Relaxed surfaces of ScPSe (Pnma)

Miller indices refer to the conventional cell with roughly a = 17.1 Å, b = 3.6 Å, c = 3.7 Å. A slab's termination, or an adsorbate's site, needn't be the most stable one. Unless it was free, the lattice is the bulk crystal's, which may come from another functional.

A (100) slab (4 P, 4 Sc and 4 Se atoms), relaxed in r2SCAN:
12
Lattice="3.598 0 0 0 3.6549 0 0 0 29.5522" pbc="T T F"
Se 0.899 2.82 7.347
Sc 2.698 1 8.365
P 2.698 2.934 10.525
P 0.899 0.728 10.617
Sc 0.899 2.649 12.792
Se 2.698 0.834 13.702
Se 0.899 2.661 15.851
Sc 2.698 0.822 16.76
P 2.698 2.555 18.935
P 0.899 1.107 19.028
Sc 0.899 2.827 21.187
Se 2.698 0.992 22.205

A (111) slab (20 P, 20 Sc and 20 Se atoms), relaxed in r2SCAN:
60
Lattice="5.1287 0 0 2.5241 16.9945 0 0 0 27.336" pbc="T T F"
Se 6.603 10.659 7.637
P 5.508 16.115 7.734
Sc 4.037 9.91 8.047
Se 4.033 12.88 7.999
Se 4.016 1.206 8.193
Sc 6.609 13.488 8.465
P 2.574 7.488 8.715
P 5.476 7.497 8.722
Sc 1.444 0.871 9.042
Se 1.406 3.98 9.047
Sc 4.004 5.116 9.443
P 5.417 15.563 9.87
P 2.621 15.558 10.082
Sc 1.475 9.423 10.327
Se 4.043 10.328 10.538
Se 6.617 12.305 10.76
P 5.175 7.022 10.948
Sc 4.068 13.283 10.86
P 2.863 7.026 10.952
Sc 3.981 0.55 11.478
Se 1.431 1.527 11.522
Se 3.998 3.678 11.668
Sc 1.437 4.639 11.851
P 2.691 15.252 12.319
P 5.314 15.212 12.548
Sc 4.044 8.86 12.899
Se 1.483 9.802 13.03
Se 4.054 11.974 13.291
Sc 6.632 12.921 13.407
P 2.575 6.561 13.661
P 5.48 6.565 13.675
Sc 1.423 0.205 13.929
Se 4.001 1.152 14.045
Se 1.444 3.324 14.306
Sc 4.011 4.266 14.437
P 5.265 14.908 14.788
P 2.76 14.868 15.017
Sc 1.49 8.487 15.485
Se 4.058 9.448 15.668
Se 6.624 11.599 15.814
Sc 4.074 12.576 15.858
P 2.88 6.104 16.388
P 5.192 6.1 16.384
Sc 6.512 16.837 16.476
Se 1.438 0.821 16.576
Se 4.012 2.798 16.798
Sc 1.452 3.703 17.009
P 2.829 14.562 17.254
P 5.162 14.558 17.466
Sc 4.052 8.01 17.893
Se 1.52 9.146 18.289
Sc 6.611 12.255 18.294
P 2.579 5.629 18.614
P 5.482 5.638 18.621
Sc 3.971 16.633 18.872
Se 4.039 11.92 19.143
Se 4.022 0.246 19.337
Sc 4.019 3.216 19.289
P 5.071 14.005 19.602
Se 1.452 2.467 19.699

A (211) slab (20 P, 20 Sc and 20 Se atoms), relaxed in r2SCAN:
60
Lattice="5.1287 0 0 -0.0805 17.5652 0 0 0 26.0014" pbc="T T F"
Se 3.968 2.077 7.404
Se 1.36 10.976 7.494
Sc 1.405 1.55 7.78
Sc 3.926 10.276 7.865
Se 1.397 4.317 8.144
P 0.28 7.689 8.283
P 2.472 7.698 8.286
Se 3.919 13.034 8.287
P 0.251 16.365 8.284
P 2.427 16.368 8.285
Sc 3.958 5.14 8.625
Sc 1.352 13.865 8.68
Sc 3.973 0.653 9.921
Sc 1.365 9.479 10.035
Se 1.406 1.552 10.294
P 2.798 6.918 10.399
P 5.092 6.922 10.404
Se 3.928 10.308 10.4
P 2.757 15.736 10.469
P 5.051 15.739 10.469
Se 3.963 3.561 10.74
Se 1.356 12.327 10.84
Sc 1.396 4.449 10.978
Sc 3.919 13.17 11.099
Sc 1.33 17.415 12.409
Sc 3.933 8.576 12.522
Se 3.973 0.754 12.642
Se 1.366 9.485 12.736
P 0.293 6.161 13
P 2.472 6.165 13.001
P 0.244 14.943 13.002
P 2.442 14.948 13
Se 1.4 2.84 13.266
Se 3.922 11.571 13.359
Sc 3.961 3.749 13.479
Sc 1.355 12.475 13.593
Sc 3.895 16.721 14.903
Sc 1.37 7.876 15.024
Se 1.329 17.563 15.162
Se 3.932 8.764 15.261
P 2.763 14.151 15.532
P 5.057 14.155 15.532
Se 3.967 2.018 15.601
P 2.802 5.403 15.597
P 5.096 5.407 15.602
Se 1.359 10.773 15.707
Sc 1.401 2.847 15.966
Sc 3.922 11.672 16.081
Sc 1.333 16.026 17.321
Sc 3.936 7.185 17.376
P 0.294 4.627 17.716
P 2.486 4.636 17.718
P 0.259 13.522 17.717
P 2.435 13.525 17.717
Se 3.895 16.856 17.715
Se 1.369 8.008 17.858
Sc 3.968 2.049 18.136
Sc 1.361 10.775 18.222
Se 1.405 1.35 18.508
Se 3.927 10.248 18.597

A (211) slab (20 P, 20 Sc and 20 Se atoms), relaxed in r2SCAN:
60
Lattice="5.1287 0 0 -0.0805 17.5652 0 0 0 26.9445" pbc="T T F"
Se 1.385 3.45 7.555
Se 4.106 12.232 7.556
P 0.025 6.432 7.89
P 0.32 15.215 7.894
Sc 3.933 4.029 8.191
Sc 1.555 12.815 8.192
Se 4.105 8.402 8.72
Se 1.36 17.189 8.734
Sc 1.554 7.878 9.443
Sc 3.911 16.659 9.444
Se 3.944 2.04 9.929
P 0.114 5.55 9.948
Se 1.56 10.823 9.929
P 0.235 14.333 9.948
P 2.8 5.518 10.081
P 2.68 14.301 10.082
Sc 1.38 3.196 10.357
Sc 4.113 11.978 10.359
Sc 4.114 7.173 11.833
Sc 1.352 15.959 11.831
Se 1.538 8.073 12.016
Se 3.921 16.857 12.017
P 2.799 4.749 12.209
P 2.684 13.533 12.209
Se 1.422 1.32 12.377
P 0.149 4.674 12.387
Se 4.095 10.101 12.376
P 0.21 13.456 12.389
Sc 3.976 2.246 12.758
Sc 1.533 11.027 12.757
Sc 1.555 6.336 14.187
Sc 3.917 15.121 14.187
P 0.253 3.908 14.557
Se 4.109 7.263 14.568
P 0.112 12.691 14.555
Se 1.356 16.047 14.568
P 2.732 3.833 14.736
P 2.766 12.615 14.735
Se 3.993 0.509 14.928
Se 1.529 9.291 14.928
Sc 1.417 1.409 15.111
Sc 4.099 10.189 15.113
Sc 4.151 5.386 16.587
Sc 1.338 14.169 16.586
P 2.731 3.064 16.864
P 2.77 11.847 16.862
P 0.288 3.032 16.997
Se 1.587 6.543 17.015
P 0.087 11.814 16.996
Se 3.89 15.325 17.016
Sc 3.977 0.704 17.502
Sc 1.54 9.488 17.5
Se 1.426 0.18 18.224
Se 4.09 8.959 18.211
Sc 1.598 4.553 18.754
Sc 3.895 13.333 18.752
P 0.378 2.151 19.054
P 0.002 10.933 19.051
Se 4.147 5.133 19.39
Se 1.345 13.915 19.388

A (111) slab (20 P, 20 Sc and 20 Se atoms), relaxed in r2SCAN:
60
Lattice="5.1287 0 0 2.5241 16.9945 0 0 0 27.3103" pbc="T T F"
Se 3.915 2.766 7.595
P 5.014 8.314 7.714
Se 1.365 5.066 7.927
Sc 1.35 2.071 7.954
Se 3.97 10.379 8.205
Sc 3.918 5.629 8.41
P 4.799 16.641 8.466
P 2.659 16.522 8.828
Sc 6.542 10.08 9.051
Se 6.578 13.075 9.106
Sc 3.964 14.306 9.5
P 5.076 7.705 9.828
P 2.795 7.706 10.081
Sc 3.864 1.516 10.198
Se 1.318 2.454 10.458
Se 3.898 4.427 10.693
Sc 1.324 5.407 10.805
P 2.456 16.151 11.078
P 5.31 16.067 11.19
Sc 4.024 9.663 11.507
Se 6.573 10.622 11.563
Se 4.001 12.742 11.713
Sc 6.567 13.618 11.924
P 2.702 7.351 12.311
P 5.24 7.314 12.543
Sc 1.334 1.042 12.817
Se 3.907 1.941 12.949
Se 1.348 4.072 13.224
Sc 3.903 5.014 13.352
P 5.086 15.688 13.535
P 2.808 15.593 13.776
Sc 1.467 9.273 13.958
Se 4.022 10.215 14.086
Se 6.592 12.346 14.361
Sc 4.036 13.244 14.493
P 5.259 6.973 14.767
P 2.668 6.935 14.999
Sc 3.932 0.668 15.386
Se 1.369 1.544 15.597
Se 3.926 3.664 15.747
Sc 1.346 4.623 15.803
P 2.585 15.214 16.12
P 5.439 15.13 16.232
Sc 4.046 8.879 16.505
Se 1.472 9.86 16.617
Se 4.052 11.833 16.853
Sc 6.635 12.77 17.112
P 2.575 6.58 17.229
P 5.423 6.581 17.482
Sc 3.93 16.975 17.81
Se 3.921 1.212 18.204
Sc 3.957 4.206 18.259
P 5.236 14.759 18.482
P 3.095 14.64 18.844
Sc 1.452 8.657 18.9
Se 1.4 3.907 19.105
Se 4.006 9.221 19.383
Sc 4.02 12.215 19.357
P 5.485 5.972 19.596
Se 6.584 11.52 19.715

A (311) slab (20 P, 20 Sc and 20 Se atoms), relaxed in r2SCAN:
60
Lattice="5.1287 0 0 2.4436 18.4772 0 0 0 26.9401" pbc="T T F"
Se 1.329 4.291 7.441
Sc 3.876 4.791 8.167
P 5.1 7.168 8.172
Se 1.378 0.594 8.67
Se 3.922 12.586 8.674
Sc 6.391 18.412 8.918
P 2.375 15.906 9.069
P 5.33 15.861 9.099
Se 4.035 9.035 9.203
Sc 6.482 13.484 9.189
Se 3.911 2.685 9.718
Sc 1.475 8.463 9.867
P 5.222 6.058 10.108
Sc 1.324 3.593 10.171
P 2.668 6.01 10.218
Se 6.529 11.336 10.814
Sc 3.831 17.45 11.007
P 2.724 14.884 11.209
P 5.015 14.908 11.207
Sc 3.938 12.322 11.313
Se 6.39 18.234 11.459
Se 1.364 1.647 12.111
Sc 4.021 7.443 12.132
P 2.674 5.021 12.229
P 5.239 4.932 12.42
Se 1.44 8.342 12.438
Sc 3.911 2.514 12.542
Se 3.977 10.263 13.117
Sc 6.409 16.252 13.348
P 2.455 13.702 13.447
P 5.359 13.646 13.493
Sc 6.533 11.095 13.592
Se 3.837 17.085 13.823
Sc 1.46 6.356 14.398
Se 3.931 0.528 14.503
P 5.26 3.938 14.52
P 2.696 3.849 14.711
Sc 1.349 1.427 14.808
Se 4.007 7.223 14.829
Se 1.423 9.113 15.481
Sc 3.876 15.026 15.627
P 2.799 12.44 15.733
P 5.089 12.464 15.731
Sc 3.983 9.897 15.933
Se 6.414 16.012 16.126
P 2.702 2.86 16.722
P 5.277 2.813 16.832
Sc 4.046 5.277 16.769
Sc 3.895 0.408 17.073
Se 1.46 6.185 17.223
Se 3.779 18.312 17.737
P 2.483 11.487 17.841
Sc 6.46 13.864 17.751
P 5.439 11.442 17.871
Sc 1.423 8.935 18.022
Se 3.992 8.276 18.27
Se 3.892 14.761 18.266
P 0.27 1.702 18.769
Sc 1.494 4.08 18.773
Se 4.041 4.579 19.499

A (311) slab (20 P, 20 Sc and 20 Se atoms), relaxed in r2SCAN:
60
Lattice="5.1287 0 0 2.4436 18.4772 0 0 0 26.9401" pbc="T T F"
Se 1.323 4.349 7.411
Sc 3.867 4.838 8.161
P 5.1 7.236 8.166
Se 1.341 0.716 8.737
Se 3.935 12.629 8.684
P 2.203 16.021 8.753
Sc 6.349 18.398 8.868
P 5.178 15.865 9.116
Se 4.009 9.079 9.21
Sc 6.487 13.565 9.199
Se 3.895 2.719 9.687
Sc 1.446 8.578 9.893
Sc 1.314 3.511 10.097
P 5.264 6.115 10.079
P 2.521 6.001 10.226
Se 6.545 11.346 10.809
Sc 3.767 17.431 10.954
P 4.992 14.942 11.191
Sc 3.96 12.349 11.319
P 2.677 14.821 11.288
Se 6.347 18.229 11.423
Se 1.344 1.632 12.109
Sc 4.02 7.454 12.143
P 2.601 5.007 12.229
Sc 3.899 2.482 12.501
P 5.269 4.92 12.456
Se 1.447 8.355 12.46
Se 4.005 10.258 13.124
Sc 6.365 16.251 13.339
P 2.49 13.765 13.374
Sc 6.577 11.096 13.601
P 5.324 13.583 13.566
Se 3.809 17.09 13.816
Sc 1.471 6.388 14.439
Se 3.923 0.515 14.48
P 5.23 3.951 14.484
P 2.769 3.863 14.712
Sc 1.35 1.416 14.797
Se 4.026 7.239 14.831
Se 1.467 9.118 15.517
Sc 3.854 14.999 15.621
P 2.822 12.406 15.749
P 5.137 12.527 15.652
Sc 4.046 9.916 15.986
Se 6.398 16.001 16.131
P 2.849 2.87 16.714
Sc 4.056 5.36 16.843
P 5.235 2.756 16.861
Sc 3.924 0.292 17.047
Se 1.475 6.152 17.253
Sc 6.455 13.783 17.741
Se 3.805 18.269 17.73
P 2.636 11.483 17.824
Sc 1.465 8.949 18.072
Se 4.03 8.154 18.203
P 5.611 11.326 18.187
Se 3.879 14.719 18.256
P 0.27 1.634 18.774
Sc 1.503 4.032 18.779
Se 4.047 4.522 19.529
